Relaxed crystal structures

La3Mg4In4 (Immm), relaxed in r2SCAN:
{"group": "Immm", "cell": {"a": 4.863, "b": 7.7, "c": 16.102}, "sites": [["La", "2a", 0, 0, 0], ["La", "4j", 0.5, 0, 0.3766], ["Mg", "8l", 0, 0.3057, 0.3289], ["In", "4h", 0, 0.1905, 0.5], ["In", "4i", 0, 0, 0.2168]]}

Mg7Au2In (C2/m), relaxed in r2SCAN:
{"group": "C2/m", "cell": {"a": 15.412, "b": 4.561, "c": 6.155, "beta": 111.49}, "sites": [["In", "2a", 0, 0, 0], ["Au", "4i", 0.8063, 0, 0.3143], ["Mg", "4i", 0.4005, 0, 0.1602], ["Mg", "4i", 0.2062, 0, 0.1554], ["Mg", "4i", 0.6289, 0, 0.3774], ["Mg", "2c", 0, 0, 0.5]]}

Mg7In4 (C2/m), relaxed in r2SCAN:
{"group": "C2/m", "cell": {"a": 16.189, "b": 4.431, "c": 7.178, "beta": 105.39}, "sites": [["Mg", "2a", 0, 0, 0], ["In", "4i", 0.5497, 0, 0.7286], ["Mg", "4i", 0.0886, 0, 0.4495], ["In", "4i", 0.6421, 0, 0.1892], ["Mg", "4i", 0.1796, 0, 0.9078], ["Mg", "4i", 0.7282, 0, 0.6368]]}

Mg9In (P-6m2), relaxed in r2SCAN:
{"group": "P-6m2", "cell": {"a": 3.213, "c": 25.497}, "sites": [["In", "1a", 0, 0, 0], ["Mg", "2h", "1/3", "2/3", 0.0989], ["Mg", "2g", 0, 0, 0.1991], ["Mg", "2h", "1/3", "2/3", 0.2996], ["Mg", "2g", 0, 0, 0.3998], ["Mg", "1d", "1/3", "2/3", 0.5]]}
